Relaxed structures from a DFT study of the reaction AsH3(g) → AsH2* + H* (dissociative adsorption) at the two atoms of one dimer (bare Ge and bare Ge) on clean Si0.5Ge0.5(001)-2×1, strained to the lattice of Si (−2.0%)

They can include metastable forms and reference structures, such as a clean host or a free molecule. Learned potentials proposed many of the starting structures, and made any amorphous part.

A slab (Ge57H32Si55), relaxed in r2SCAN+rVV10 with the first 64 atoms held:
144
Lattice="15.3748 0 0 0 15.3748 0 0 0 22.5" pbc="T T F"
H 1.922 0.803 6.033
H 5.766 0.766 6
H 9.609 0.803 6.033
H 13.453 0.766 6
H 1.922 3.04 6.033
H 9.609 3.04 6.033
H 5.766 3.078 6
H 13.453 3.078 6
H 1.922 4.647 6.033
H 5.766 4.647 6.033
H 9.609 4.61 6
H 13.453 4.61 6
H 1.922 6.884 6.033
H 5.766 6.884 6.033
H 9.609 6.921 6
H 13.453 6.921 6
H 1.922 8.453 6
H 5.766 8.453 6
H 9.609 8.453 6
H 13.453 8.491 6.033
H 13.453 10.728 6.033
H 1.922 10.765 6
H 5.766 10.765 6
H 9.609 10.765 6
H 1.922 12.335 6.033
H 5.766 12.335 6.033
H 9.609 12.297 6
H 13.453 12.335 6.033
H 1.922 14.571 6.033
H 5.766 14.571 6.033
H 9.609 14.609 6
H 13.453 14.571 6.033
Si 1.922 1.922 7.018
Ge 5.766 1.922 7.018
Si 9.609 1.922 7.018
Ge 13.453 1.922 7.018
Si 1.922 5.766 7.018
Si 5.766 5.766 7.018
Ge 9.609 5.766 7.018
Ge 13.453 5.766 7.018
Ge 1.922 9.609 7.018
Ge 5.766 9.609 7.018
Ge 9.609 9.609 7.018
Si 13.453 9.609 7.018
Si 1.922 13.453 7.018
Si 5.766 13.453 7.018
Ge 9.609 13.453 7.018
Si 13.453 13.453 7.018
Si 0 1.922 8.424
Ge 3.844 1.922 8.424
Si 7.687 1.922 8.424
Ge 11.531 1.922 8.424
Ge 0 5.766 8.424
Si 3.844 5.766 8.424
Ge 7.687 5.766 8.424
Ge 11.531 5.766 8.424
Ge 0 9.609 8.424
Si 3.844 9.609 8.424
Si 7.687 9.609 8.424
Si 11.531 9.609 8.424
Ge 0 13.453 8.424
Ge 3.844 13.453 8.424
Si 7.687 13.453 8.424
Si 11.531 13.453 8.424
Si 7.663 0 9.787
Si 15.318 0.028 9.813
Ge 7.681 3.82 9.84
Si 11.608 3.847 9.831
Ge 15.339 3.813 9.842
Si 3.899 3.868 9.788
Ge 3.829 7.689 9.818
Ge 11.533 7.718 9.846
Si 15.344 7.685 9.823
Ge 3.882 11.503 9.835
Si 7.698 11.528 9.77
Si 11.559 11.531 9.779
Si 15.371 11.533 9.812
Ge 3.83 -0.001 9.869
Ge 7.652 7.714 9.85
Ge 11.547 15.342 9.86
Si 1.848 0.03 11.146
Ge 1.985 3.813 11.144
Si 1.868 7.718 11.139
Si 1.909 11.511 11.118
Si 9.62 11.53 11.085
Si 9.556 15.354 11.146
Ge 9.677 3.82 11.178
Si 9.59 7.735 11.181
Si 13.466 0 11.299
Ge 5.752 3.844 11.318
Si 13.452 3.817 11.304
Ge 5.726 7.699 11.349
Ge 13.47 7.706 11.317
Ge 5.839 11.521 11.295
Ge 13.473 11.544 11.267
Ge 5.783 15.366 11.311
Si 1.923 1.895 12.526
Si 9.598 1.869 12.513
Ge 1.921 5.79 12.53
Si 1.905 9.628 12.469
Si 9.6 9.655 12.48
Ge 1.905 13.448 12.489
Si 9.586 13.42 12.453
Ge 9.625 5.812 12.568
Si 13.443 1.912 12.687
Si 13.496 9.634 12.73
Si 13.496 13.474 12.705
Ge 5.718 1.915 12.807
Ge 13.501 5.732 12.773
Ge 5.762 5.763 12.825
Ge 5.764 9.627 12.83
Ge 5.788 13.437 12.806
Ge 0.04 1.856 14.045
Ge 11.466 2.029 14.049
Si 0.099 9.535 14.003
Si 3.676 9.705 14.034
Ge 11.472 9.726 14.003
Ge 11.467 13.299 13.978
Ge 7.788 1.782 14.104
Si 3.691 1.999 14.083
Si 0.103 5.903 14.117
Si 7.829 9.553 14.064
Si 3.741 13.278 14.074
Si 0.048 13.56 14.065
Si 7.833 13.551 14.064
Ge 3.758 5.641 14.215
Ge 11.51 5.604 14.184
Ge 7.77 5.944 14.203
Si 0.958 3.88 14.848
Si 2.795 7.7 14.817
Si 0.947 11.553 14.777
Si 8.727 11.552 14.795
Ge 10.595 7.688 14.945
Ge 2.856 15.312 14.882
Ge 10.545 15.335 14.864
Ge 8.719 3.852 14.964
Si 0.567 7.757 15.523
Si 8.261 15.306 15.61
Ge 3.216 3.747 15.749
Si 11.018 3.773 15.667
Ge 3.218 11.488 15.659
Ge 11.003 11.526 15.685
Ge 0.474 15.36 15.691
Ge 8.234 7.833 15.778

A slab (Ge57H32Si55), relaxed in r2SCAN+rVV10 with the first 64 atoms held:
144
Lattice="15.3748 0 0 0 15.3748 0 0 0 22.5" pbc="T T F"
H 1.922 0.803 6.033
H 5.766 0.766 6
H 9.609 0.803 6.033
H 13.453 0.766 6
H 1.922 3.04 6.033
H 9.609 3.04 6.033
H 5.766 3.078 6
H 13.453 3.078 6
H 1.922 4.647 6.033
H 5.766 4.647 6.033
H 9.609 4.61 6
H 13.453 4.61 6
H 1.922 6.884 6.033
H 5.766 6.884 6.033
H 9.609 6.921 6
H 13.453 6.921 6
H 1.922 8.453 6
H 5.766 8.453 6
H 9.609 8.453 6
H 13.453 8.491 6.033
H 13.453 10.728 6.033
H 1.922 10.765 6
H 5.766 10.765 6
H 9.609 10.765 6
H 1.922 12.335 6.033
H 5.766 12.335 6.033
H 9.609 12.297 6
H 13.453 12.335 6.033
H 1.922 14.571 6.033
H 5.766 14.571 6.033
H 9.609 14.609 6
H 13.453 14.571 6.033
Si 1.922 1.922 7.018
Ge 5.766 1.922 7.018
Si 9.609 1.922 7.018
Ge 13.453 1.922 7.018
Si 1.922 5.766 7.018
Si 5.766 5.766 7.018
Ge 9.609 5.766 7.018
Ge 13.453 5.766 7.018
Ge 1.922 9.609 7.018
Ge 5.766 9.609 7.018
Ge 9.609 9.609 7.018
Si 13.453 9.609 7.018
Si 1.922 13.453 7.018
Si 5.766 13.453 7.018
Ge 9.609 13.453 7.018
Si 13.453 13.453 7.018
Si 0 1.922 8.424
Ge 3.844 1.922 8.424
Si 7.687 1.922 8.424
Ge 11.531 1.922 8.424
Ge 0 5.766 8.424
Si 3.844 5.766 8.424
Ge 7.687 5.766 8.424
Ge 11.531 5.766 8.424
Ge 0 9.609 8.424
Si 3.844 9.609 8.424
Si 7.687 9.609 8.424
Si 11.531 9.609 8.424
Ge 0 13.453 8.424
Ge 3.844 13.453 8.424
Si 7.687 13.453 8.424
Si 11.531 13.453 8.424
Si 7.691 0.002 9.775
Si 15.349 0.027 9.803
Ge 7.623 3.82 9.842
Si 11.557 3.844 9.833
Ge 15.286 3.814 9.838
Si 3.847 3.869 9.786
Si 0.018 7.687 9.82
Ge 3.887 7.689 9.817
Ge 7.709 7.712 9.849
Ge 11.59 7.715 9.85
Ge 3.841 11.502 9.837
Si 7.671 11.529 9.79
Si 11.527 11.531 9.775
Si 15.337 11.533 9.821
Ge 3.874 -0.001 9.867
Ge 11.584 15.343 9.86
Si 1.888 0.03 11.121
Ge 1.92 3.815 11.141
Si 1.931 7.721 11.126
Si 1.868 11.512 11.133
Si 9.601 11.533 11.103
Si 9.585 15.362 11.128
Ge 9.61 3.807 11.177
Si 9.654 7.72 11.186
Ge 5.682 3.845 11.323
Si 13.395 3.814 11.303
Ge 13.54 7.702 11.326
Ge 5.782 11.524 11.306
Ge 13.419 11.54 11.27
Ge 5.836 15.369 11.31
Si 13.517 15.37 11.298
Ge 5.797 7.704 11.35
Si 9.579 13.449 12.45
Si 1.923 1.886 12.506
Si 9.593 1.857 12.515
Ge 1.924 5.798 12.516
Si 1.909 9.617 12.473
Si 9.615 9.64 12.486
Ge 1.898 13.47 12.482
Ge 9.644 5.791 12.576
Si 13.437 1.906 12.68
Si 13.496 9.635 12.738
Si 13.484 13.471 12.71
Ge 5.712 1.913 12.807
Ge 13.507 5.721 12.778
Ge 5.772 5.768 12.826
Ge 5.768 9.624 12.844
Ge 5.775 13.447 12.816
Ge 11.46 1.83 14.03
Ge 0.045 2.034 14.022
Si 3.677 9.512 14.049
Ge 11.487 9.489 14.042
Si 0.105 9.702 14.005
Si 0.047 13.273 14.045
Ge 11.453 13.63 13.988
Si 3.674 1.778 14.067
Ge 7.776 1.98 14.123
Si 0.118 5.626 14.119
Si 7.847 9.754 14.052
Si 7.832 13.31 14.055
Si 3.722 13.617 14.083
Ge 7.779 5.622 14.211
Ge 3.752 5.943 14.182
Ge 11.531 5.895 14.202
Si 10.58 3.856 14.842
Si 0.954 7.682 14.797
Ge 2.807 11.57 14.846
Ge 10.553 11.561 14.838
Si 8.709 15.313 14.826
Ge 2.815 3.837 14.91
Ge 0.909 15.312 14.899
Ge 8.695 7.72 14.959
Si 0.509 11.484 15.531
Si 0.517 3.826 15.605
Si 3.147 7.797 15.607
Si 8.27 11.535 15.571
Ge 3.285 0.007 15.719
Ge 10.986 0.011 15.705
Ge 8.339 3.769 15.795
Ge 11.063 7.76 15.798

A slab (AsGe57H35Si55), relaxed in r2SCAN+rVV10 with the first 64 atoms held:
148
Lattice="15.3748 0 0 0 15.3748 0 0 0 25" pbc="T T F"
H 1.922 0.803 6.033
H 5.766 0.766 6
H 9.609 0.803 6.033
H 13.453 0.766 6
H 1.922 3.04 6.033
H 9.609 3.04 6.033
H 5.766 3.078 6
H 13.453 3.078 6
H 1.922 4.647 6.033
H 5.766 4.647 6.033
H 9.609 4.61 6
H 13.453 4.61 6
H 1.922 6.884 6.033
H 5.766 6.884 6.033
H 9.609 6.921 6
H 13.453 6.921 6
H 1.922 8.453 6
H 5.766 8.453 6
H 9.609 8.453 6
H 13.453 8.491 6.033
H 13.453 10.728 6.033
H 1.922 10.765 6
H 5.766 10.765 6
H 9.609 10.765 6
H 1.922 12.335 6.033
H 5.766 12.335 6.033
H 9.609 12.297 6
H 13.453 12.335 6.033
H 1.922 14.571 6.033
H 5.766 14.571 6.033
H 9.609 14.609 6
H 13.453 14.571 6.033
Si 1.922 1.922 7.018
Ge 5.766 1.922 7.018
Si 9.609 1.922 7.018
Ge 13.453 1.922 7.018
Si 1.922 5.766 7.018
Si 5.766 5.766 7.018
Ge 9.609 5.766 7.018
Ge 13.453 5.766 7.018
Ge 1.922 9.609 7.018
Ge 5.766 9.609 7.018
Ge 9.609 9.609 7.018
Si 13.453 9.609 7.018
Si 1.922 13.453 7.018
Si 5.766 13.453 7.018
Ge 9.609 13.453 7.018
Si 13.453 13.453 7.018
Si 0 1.922 8.424
Ge 3.844 1.922 8.424
Si 7.687 1.922 8.424
Ge 11.531 1.922 8.424
Ge 0 5.766 8.424
Si 3.844 5.766 8.424
Ge 7.687 5.766 8.424
Ge 11.531 5.766 8.424
Ge 0 9.609 8.424
Si 3.844 9.609 8.424
Si 7.687 9.609 8.424
Si 11.531 9.609 8.424
Ge 0 13.453 8.424
Ge 3.844 13.453 8.424
Si 7.687 13.453 8.424
Si 11.531 13.453 8.424
Si 7.668 0 9.789
Si 15.315 0.029 9.815
Ge 7.681 3.82 9.837
Si 11.607 3.847 9.828
Ge 15.334 3.814 9.842
Si 3.896 3.867 9.786
Ge 3.83 7.689 9.818
Ge 11.538 7.721 9.843
Si 15.343 7.685 9.825
Ge 3.882 11.502 9.835
Si 7.699 11.528 9.771
Si 11.556 11.531 9.781
Si 15.367 11.533 9.813
Ge 7.66 7.713 9.853
Ge 11.549 15.341 9.858
Ge 3.829 15.373 9.869
Si 1.846 0.03 11.146
Ge 1.981 3.813 11.142
Si 1.869 7.718 11.141
Si 1.908 11.511 11.117
Si 9.619 11.532 11.091
Si 9.564 15.356 11.149
Ge 9.677 3.826 11.172
Si 9.603 7.738 11.183
Si 13.463 0.002 11.303
Ge 5.748 3.842 11.311
Si 13.447 3.817 11.305
Ge 5.729 7.698 11.346
Ge 13.468 7.704 11.321
Ge 5.84 11.519 11.295
Ge 13.469 11.544 11.27
Ge 5.784 15.364 11.309
Si 1.919 1.897 12.525
Si 9.601 1.874 12.502
Ge 1.914 5.788 12.531
Si 1.905 9.629 12.468
Si 9.6 9.657 12.487
Ge 1.902 13.448 12.49
Si 9.585 13.424 12.459
Ge 9.621 5.818 12.554
Si 13.423 1.914 12.691
Si 13.488 9.634 12.733
Si 13.488 13.475 12.707
Ge 5.718 1.915 12.801
Ge 13.477 5.729 12.778
Ge 5.762 5.759 12.816
Ge 5.767 9.624 12.829
Ge 5.789 13.434 12.806
Ge 0.031 1.853 14.04
Si 0.096 9.537 14
Si 3.678 9.704 14.031
Ge 11.468 9.723 14.016
Ge 11.462 13.304 13.988
Ge 7.805 1.783 14.062
Si 3.691 1.991 14.076
Ge 11.45 2.057 14.059
Si 0.09 5.901 14.112
Si 7.826 9.541 14.073
Si 3.742 13.275 14.073
Si 7.831 13.542 14.068
Si 0.043 13.56 14.065
Ge 3.759 5.642 14.207
Ge 11.484 5.577 14.189
Ge 7.793 5.92 14.151
Si 0.939 3.878 14.849
Si 2.796 7.699 14.814
Si 8.724 11.541 14.805
Si 0.945 11.555 14.777
Ge 10.586 7.676 14.937
Ge 2.854 15.307 14.88
Ge 10.542 15.348 14.857
Ge 8.616 3.832 15.134
Si 0.568 7.755 15.513
Si 8.255 15.317 15.588
Ge 3.202 3.744 15.73
Si 11.023 3.771 15.729
Ge 3.217 11.486 15.657
Ge 11 11.528 15.69
Ge 0.473 15.36 15.686
Ge 8.223 7.796 15.754
H 5.828 3.703 17.137
As 7.327 3.739 17.305
H 7.523 2.577 18.234
H 7.457 4.874 18.278

A slab (AsGe57H35Si55), relaxed in r2SCAN+rVV10 with the first 64 atoms held:
148
Lattice="15.3748 0 0 0 15.3748 0 0 0 25" pbc="T T F"
H 1.922 0.803 6.033
H 5.766 0.766 6
H 9.609 0.803 6.033
H 13.453 0.766 6
H 1.922 3.04 6.033
H 9.609 3.04 6.033
H 5.766 3.078 6
H 13.453 3.078 6
H 1.922 4.647 6.033
H 5.766 4.647 6.033
H 9.609 4.61 6
H 13.453 4.61 6
H 1.922 6.884 6.033
H 5.766 6.884 6.033
H 9.609 6.921 6
H 13.453 6.921 6
H 1.922 8.453 6
H 5.766 8.453 6
H 9.609 8.453 6
H 13.453 8.491 6.033
H 13.453 10.728 6.033
H 1.922 10.765 6
H 5.766 10.765 6
H 9.609 10.765 6
H 1.922 12.335 6.033
H 5.766 12.335 6.033
H 9.609 12.297 6
H 13.453 12.335 6.033
H 1.922 14.571 6.033
H 5.766 14.571 6.033
H 9.609 14.609 6
H 13.453 14.571 6.033
Si 1.922 1.922 7.018
Ge 5.766 1.922 7.018
Si 9.609 1.922 7.018
Ge 13.453 1.922 7.018
Si 1.922 5.766 7.018
Si 5.766 5.766 7.018
Ge 9.609 5.766 7.018
Ge 13.453 5.766 7.018
Ge 1.922 9.609 7.018
Ge 5.766 9.609 7.018
Ge 9.609 9.609 7.018
Si 13.453 9.609 7.018
Si 1.922 13.453 7.018
Si 5.766 13.453 7.018
Ge 9.609 13.453 7.018
Si 13.453 13.453 7.018
Si 0 1.922 8.424
Ge 3.844 1.922 8.424
Si 7.687 1.922 8.424
Ge 11.531 1.922 8.424
Ge 0 5.766 8.424
Si 3.844 5.766 8.424
Ge 7.687 5.766 8.424
Ge 11.531 5.766 8.424
Ge 0 9.609 8.424
Si 3.844 9.609 8.424
Si 7.687 9.609 8.424
Si 11.531 9.609 8.424
Ge 0 13.453 8.424
Ge 3.844 13.453 8.424
Si 7.687 13.453 8.424
Si 11.531 13.453 8.424
Si 7.668 0 9.789
Si 15.315 0.029 9.815
Ge 7.681 3.82 9.837
Si 11.608 3.847 9.827
Ge 15.335 3.814 9.842
Si 3.896 3.867 9.786
Ge 3.83 7.689 9.818
Ge 11.537 7.721 9.843
Si 15.342 7.685 9.825
Ge 3.882 11.503 9.835
Si 7.699 11.528 9.771
Si 11.555 11.531 9.781
Si 15.367 11.533 9.813
Ge 7.66 7.713 9.853
Ge 11.55 15.34 9.858
Ge 3.83 15.373 9.869
Si 1.846 0.029 11.146
Ge 1.981 3.814 11.143
Si 1.869 7.718 11.14
Si 1.908 11.511 11.116
Si 9.618 11.532 11.093
Si 9.564 15.356 11.148
Ge 9.677 3.826 11.171
Si 9.602 7.738 11.183
Si 13.463 0.002 11.303
Ge 5.748 3.842 11.311
Si 13.448 3.817 11.304
Ge 5.729 7.697 11.346
Ge 13.469 7.703 11.321
Ge 5.84 11.519 11.296
Ge 13.469 11.544 11.27
Ge 5.784 15.363 11.309
Si 1.919 1.896 12.524
Si 9.602 1.875 12.5
Ge 1.914 5.789 12.531
Si 1.905 9.63 12.467
Si 9.599 9.656 12.488
Ge 1.902 13.448 12.491
Si 9.583 13.425 12.46
Ge 9.621 5.817 12.554
Si 13.425 1.914 12.691
Si 13.488 9.634 12.733
Si 13.488 13.475 12.708
Ge 5.718 1.914 12.8
Ge 13.478 5.728 12.778
Ge 5.762 5.759 12.816
Ge 5.767 9.623 12.829
Ge 5.788 13.435 12.806
Ge 0.033 1.855 14.04
Si 0.096 9.538 14
Si 3.677 9.702 14.031
Ge 11.467 9.723 14.017
Ge 11.462 13.305 13.988
Ge 7.806 1.783 14.06
Si 3.69 1.991 14.076
Ge 11.451 2.057 14.056
Si 0.091 5.899 14.113
Si 7.825 9.541 14.075
Si 3.742 13.275 14.073
Si 7.83 13.543 14.071
Si 0.043 13.56 14.066
Ge 3.759 5.64 14.208
Ge 11.484 5.576 14.187
Ge 7.792 5.921 14.153
Si 0.947 3.878 14.849
Si 2.796 7.698 14.814
Si 8.723 11.542 14.807
Si 0.946 11.555 14.777
Ge 10.587 7.675 14.938
Ge 2.853 15.307 14.88
Ge 10.543 15.35 14.856
Ge 8.612 3.832 15.135
Si 0.567 7.755 15.511
Si 8.256 15.321 15.588
Ge 3.21 3.743 15.735
Si 11.021 3.771 15.725
Ge 3.218 11.485 15.657
Ge 10.999 11.528 15.69
Ge 0.472 15.361 15.686
Ge 8.223 7.795 15.755
As 7.357 3.722 17.353
H 6.403 2.578 17.531
H 6.435 4.865 17.659
H 8.096 3.64 18.658

A slab (AsGe57H35Si55), relaxed in r2SCAN+rVV10 with the first 64 atoms held:
148
Lattice="15.3748 0 0 0 15.3748 0 0 0 25" pbc="T T F"
H 1.922 0.803 6.033
H 5.766 0.766 6
H 9.609 0.803 6.033
H 13.453 0.766 6
H 1.922 3.04 6.033
H 9.609 3.04 6.033
H 5.766 3.078 6
H 13.453 3.078 6
H 1.922 4.647 6.033
H 5.766 4.647 6.033
H 9.609 4.61 6
H 13.453 4.61 6
H 1.922 6.884 6.033
H 5.766 6.884 6.033
H 9.609 6.921 6
H 13.453 6.921 6
H 1.922 8.453 6
H 5.766 8.453 6
H 9.609 8.453 6
H 13.453 8.491 6.033
H 13.453 10.728 6.033
H 1.922 10.765 6
H 5.766 10.765 6
H 9.609 10.765 6
H 1.922 12.335 6.033
H 5.766 12.335 6.033
H 9.609 12.297 6
H 13.453 12.335 6.033
H 1.922 14.571 6.033
H 5.766 14.571 6.033
H 9.609 14.609 6
H 13.453 14.571 6.033
Si 1.922 1.922 7.018
Ge 5.766 1.922 7.018
Si 9.609 1.922 7.018
Ge 13.453 1.922 7.018
Si 1.922 5.766 7.018
Si 5.766 5.766 7.018
Ge 9.609 5.766 7.018
Ge 13.453 5.766 7.018
Ge 1.922 9.609 7.018
Ge 5.766 9.609 7.018
Ge 9.609 9.609 7.018
Si 13.453 9.609 7.018
Si 1.922 13.453 7.018
Si 5.766 13.453 7.018
Ge 9.609 13.453 7.018
Si 13.453 13.453 7.018
Si 0 1.922 8.424
Ge 3.844 1.922 8.424
Si 7.687 1.922 8.424
Ge 11.531 1.922 8.424
Ge 0 5.766 8.424
Si 3.844 5.766 8.424
Ge 7.687 5.766 8.424
Ge 11.531 5.766 8.424
Ge 0 9.609 8.424
Si 3.844 9.609 8.424
Si 7.687 9.609 8.424
Si 11.531 9.609 8.424
Ge 0 13.453 8.424
Ge 3.844 13.453 8.424
Si 7.687 13.453 8.424
Si 11.531 13.453 8.424
Si 7.665 0 9.788
Si 15.318 0.029 9.813
Ge 7.676 3.816 9.834
Si 11.604 3.847 9.832
Ge 15.336 3.814 9.842
Si 3.897 3.868 9.788
Ge 3.83 7.688 9.818
Ge 7.654 7.715 9.848
Ge 11.533 7.718 9.845
Si 15.344 7.686 9.823
Ge 3.883 11.503 9.835
Si 7.702 11.528 9.771
Si 11.558 11.53 9.781
Si 15.369 11.533 9.814
Ge 3.831 -0.001 9.87
Ge 11.547 15.342 9.86
Si 1.848 0.029 11.147
Ge 1.982 3.813 11.145
Si 1.87 7.717 11.139
Si 1.91 11.512 11.117
Si 9.622 11.52 11.092
Si 9.557 15.349 11.149
Ge 9.666 3.807 11.171
Si 9.59 7.729 11.18
Si 13.466 0.004 11.299
Ge 5.75 3.842 11.315
Si 13.449 3.823 11.306
Ge 5.728 7.699 11.347
Ge 13.471 7.711 11.317
Ge 5.842 11.523 11.293
Ge 13.472 11.545 11.271
Ge 5.784 15.367 11.313
Si 1.923 1.895 12.526
Si 9.598 1.864 12.518
Ge 1.921 5.79 12.532
Ge 9.622 5.796 12.545
Si 1.909 9.628 12.466
Si 9.609 9.644 12.489
Ge 1.906 13.447 12.492
Si 9.586 13.414 12.454
Si 13.44 1.917 12.688
Si 13.495 9.636 12.737
Si 13.497 13.48 12.705
Ge 5.72 1.916 12.809
Ge 13.497 5.74 12.775
Ge 5.771 5.76 12.817
Ge 5.774 9.629 12.824
Ge 5.791 13.437 12.807
Ge 0.039 1.861 14.042
Si 0.105 9.544 14
Si 3.686 9.71 14.026
Ge 11.471 9.741 14.014
Ge 11.467 13.322 13.976
Ge 7.789 1.787 14.11
Si 3.69 1.996 14.083
Ge 11.47 2.049 14.057
Ge 11.478 5.631 14.138
Si 0.1 5.906 14.119
Si 7.833 9.55 14.067
Si 3.744 13.278 14.075
Si 0.047 13.567 14.069
Si 7.836 13.551 14.067
Ge 3.769 5.632 14.21
Ge 7.779 5.952 14.192
Si 0.956 3.884 14.847
Si 2.823 7.699 14.804
Si 0.95 11.563 14.777
Si 8.728 11.552 14.795
Ge 2.856 15.31 14.885
Ge 10.544 15.356 14.867
Ge 8.723 3.86 14.96
Ge 10.636 7.711 15.036
Si 0.598 7.764 15.509
Si 8.261 15.308 15.612
Ge 3.214 3.745 15.748
Si 11.027 3.814 15.654
Ge 3.221 11.487 15.657
Ge 11.004 11.547 15.675
Ge 0.474 15.366 15.69
Ge 8.211 7.832 15.787
H 13.332 7.446 16.749
H 11.124 7.485 17.035
H 12.338 9.303 17.348
As 12.385 7.871 17.859
